Relaxed structures from a DFT study of a free-standing (111) film of 4 cation layers cut from cubic P-43m HfO2; bare

They can include metastable forms, forms that only their symmetry keeps from distorting, and reference structures, such as a clean host or a free molecule. Many lattices were held, and may come from another functional. Learned potentials proposed many of the starting structures, and made any amorphous part.

A film (16 Hf and 32 O atoms), relaxed in r2SCAN+rVV10:
48
Lattice="7.1603 0 0 3.5802 6.201 0 0 0 24.4" pbc="T T F"
O 5.537 1.132 6.978
O 3.746 4.232 6.98
O 1.738 1.013 7.161
O 7.106 4.113 7.159
Hf 7.168 2.08 7.809
Hf 5.379 5.181 7.808
Hf 3.636 2.116 7.892
Hf 9.008 5.217 7.891
O 3.773 0.122 8.493
O 1.98 3.224 8.493
O 5.285 3.056 8.693
O 10.654 6.157 8.691
O 7.317 2.16 9.881
O 5.524 5.265 9.88
O 3.455 2.007 10.095
O 8.828 5.108 10.098
Hf 3.58 0.011 10.712
Hf 8.95 3.112 10.712
Hf 0.022 0.024 10.752
Hf 5.393 3.124 10.751
O 5.516 1.131 11.347
O 3.729 4.229 11.347
O 1.661 0.964 11.586
O 7.028 4.065 11.582
O 3.706 0.074 12.815
O 1.912 3.18 12.814
O 5.215 3.021 13.055
O 10.581 6.12 13.05
Hf 5.337 1.026 13.647
Hf 3.547 4.126 13.648
Hf 1.778 1.04 13.687
Hf 7.149 4.14 13.687
O 7.273 2.142 14.303
O 5.481 5.247 14.303
O 3.418 1.979 14.516
O 8.791 5.078 14.521
O 5.448 1.085 15.706
O 3.664 4.18 15.708
O 1.59 0.931 15.909
O 6.955 4.029 15.904
Hf 7.086 2.042 16.509
Hf 5.298 5.145 16.507
Hf 3.564 2.066 16.589
Hf 8.933 5.165 16.591
O 3.625 0.033 17.239
O 1.834 3.137 17.24
O 5.204 2.999 17.422
O 10.572 6.104 17.416

A film (16 Hf and 32 O atoms), relaxed in r2SCAN+rVV10 with its symmetry held:
48
Lattice="7.1603 0 0 3.5802 6.201 0 0 0 24.4" pbc="T T F"
O 1.67 0.964 7.008
O 5.491 0.964 7.008
O 3.58 4.273 7.008
O 7.16 4.134 7.152
Hf 7.16 2.039 7.806
Hf 5.346 5.182 7.806
Hf 8.975 5.182 7.806
Hf 3.58 2.067 7.87
O 3.58 0.132 8.511
O 1.904 3.035 8.511
O 5.256 3.035 8.511
O 0 0 8.691
O 7.16 2.242 9.9
O 5.522 5.08 9.9
O 8.799 5.08 9.9
O 3.58 2.067 10.113
Hf 0 0 10.721
Hf 5.38 3.106 10.682
Hf 8.941 3.106 10.682
Hf 7.16 6.19 10.682
O 1.674 0.966 11.363
O 5.487 0.966 11.363
O 3.58 4.268 11.363
O 7.16 4.134 11.583
O 3.58 0.184 12.826
O 1.949 3.009 12.826
O 5.211 3.009 12.826
O 0 0 13.076
Hf 1.805 1.042 13.606
Hf 5.355 1.042 13.606
Hf 3.58 4.117 13.606
Hf 7.16 4.134 13.65
O 7.16 2.205 14.305
O 5.49 5.099 14.305
O 8.831 5.099 14.305
O 3.58 2.067 14.511
O 1.641 0.947 15.693
O 5.52 0.947 15.693
O 3.58 4.306 15.693
O 7.16 4.134 15.933
Hf 7.16 2.036 16.466
Hf 5.344 5.183 16.466
Hf 8.977 5.183 16.466
Hf 3.58 2.067 16.557
O 3.58 0.108 17.223
O 1.883 3.047 17.223
O 5.277 3.047 17.223
O 0 0 17.392

A film (16 Hf and 32 O atoms), relaxed in r2SCAN+rVV10:
48
Lattice="7.1603 0 0 3.5802 6.201 0 0 0 24.4" pbc="T T F"
O 5.532 1.135 6.985
O 3.745 4.229 6.982
O 1.739 1.01 7.163
O 7.109 4.108 7.161
Hf 7.17 2.077 7.81
Hf 5.379 5.177 7.812
Hf 3.642 2.108 7.893
Hf 9.011 5.208 7.893
O 3.772 0.114 8.494
O 1.983 3.219 8.496
O 5.286 3.059 8.694
O 10.655 6.154 8.69
O 7.317 2.156 9.881
O 5.523 5.265 9.883
O 3.459 2.001 10.094
O 8.832 5.105 10.098
Hf 3.583 0.007 10.712
Hf 8.953 3.107 10.712
Hf 0.026 0.02 10.751
Hf 5.395 3.12 10.752
O 5.518 1.127 11.348
O 3.729 4.222 11.346
O 1.663 0.966 11.585
O 7.032 4.061 11.579
O 3.707 0.069 12.815
O 1.912 3.18 12.817
O 10.584 6.115 13.046
O 5.219 3.019 13.053
Hf 5.34 1.021 13.646
Hf 3.55 4.122 13.646
Hf 1.781 1.035 13.686
Hf 7.153 4.136 13.685
O 7.275 2.136 14.301
O 5.482 5.243 14.302
O 3.422 1.976 14.512
O 8.793 5.081 14.52
O 5.449 1.087 15.707
O 3.665 4.176 15.705
O 1.595 0.928 15.906
O 6.959 4.024 15.898
Hf 7.092 2.039 16.505
Hf 5.301 5.138 16.505
Hf 3.568 2.063 16.585
Hf 8.935 5.163 16.589
O 3.627 0.029 17.235
O 1.834 3.134 17.235
O 5.206 3.004 17.418
O 10.576 6.102 17.41
